Relaxed structures from a DFT study of the aqueous oxidation of the Si-H bond of Si-H on the dimer of a nine-atom cage cut from Si(100) and capped with H (a cluster model of silicon) by peracetic acid; 3 further explicit waters, one-step oxidation

They can include metastable forms and fragments. Learned potentials proposed many of the starting structures.

The reactants' complex (2 C, 24 H, 6 O and 9 Si atoms, singlet), relaxed in B3LYP-D4 in a continuum of water:
41
pbc="F F F"
Si 2.546 -3.729 0.885
Si 3.427 -1.777 -0.092
Si 3.014 0.064 1.307
Si 0.663 0.113 1.302
Si 0.026 -1.589 2.795
Si 0.269 -3.489 1.437
Si -0.919 -2.795 -0.467
Si 0.053 -0.688 -0.848
H -0.809 0.244 -1.618
Si 2.09 -1.169 -1.923
O -2.607 3.255 -1.773
O -1.287 2.994 -2.256
C -0.326 3.251 -1.345
C 1.034 3.033 -1.935
O -0.554 3.624 -0.212
O -2.557 2.855 1.604
O -3.635 0.861 -1.639
O -3.104 0.259 0.938
H 3.317 -4.058 2.117
H 2.709 -4.867 -0.062
H 4.866 -1.972 -0.428
H 3.596 1.294 0.7
H 3.574 -0.089 2.677
H 0.098 1.444 1.64
H -1.386 -1.447 3.245
H 0.898 -1.62 4.001
H -0.247 -4.745 2.051
H -0.741 -3.704 -1.632
H -2.373 -2.703 -0.164
H 1.943 -2.251 -2.935
H 2.662 0.028 -2.599
H -2.905 1.175 1.258
H 0.988 2.492 -2.888
H 1.497 4.02 -2.096
H 1.648 2.482 -1.209
H -2.082 2.941 2.444
H -1.918 3.159 0.924
H -2.998 2.316 -1.739
H -3.133 0.25 -2.201
H -3.458 0.561 -0.706
H -3.879 -0.024 1.444

The products' complex (2 C, 24 H, 6 O and 9 Si atoms, singlet), relaxed in B3LYP-D4 in a continuum of water:
41
pbc="F F F"
Si -2.512 1.226 -3.219
Si -1.159 -0.537 -3.989
Si -1.675 -2.5 -2.806
Si -1.05 -1.894 -0.62
Si -2.833 -0.565 0.146
Si -2.338 1.486 -0.888
Si -0.079 1.725 -0.285
Si 0.769 -0.388 -0.905
H 2.822 -0.196 0.1
Si 1.048 -0.221 -3.243
O 2.126 -0.897 -0.076
O 1.552 0.182 3.196
C 0.369 -0.127 3.337
C -0.683 0.799 3.868
O -0.076 -1.332 3.032
O 3.885 1.031 0.375
O 2.792 2.483 2.417
O 1.84 -2.72 1.918
H -2.105 2.492 -3.892
H -3.932 0.959 -3.586
H -1.279 -0.675 -5.467
H -3.107 -2.896 -2.894
H -0.848 -3.626 -3.322
H -0.738 -3.058 0.253
H -4.152 -1.123 -0.261
H -2.829 -0.41 1.626
H -3.199 2.613 -0.43
H 0.604 2.838 -1.001
H 0.02 1.98 1.175
H 1.911 -1.317 -3.77
H 1.639 1.079 -3.663
H 0.668 -1.903 2.64
H -0.266 1.799 4.038
H -1.521 0.851 3.157
H -1.077 0.392 4.813
H 3.508 1.628 1.072
H 3.982 1.587 -0.413
H 2.248 1.748 2.785
H 2.149 3.138 2.105
H 1.505 -3.538 1.518
H 2.021 -2.114 1.156
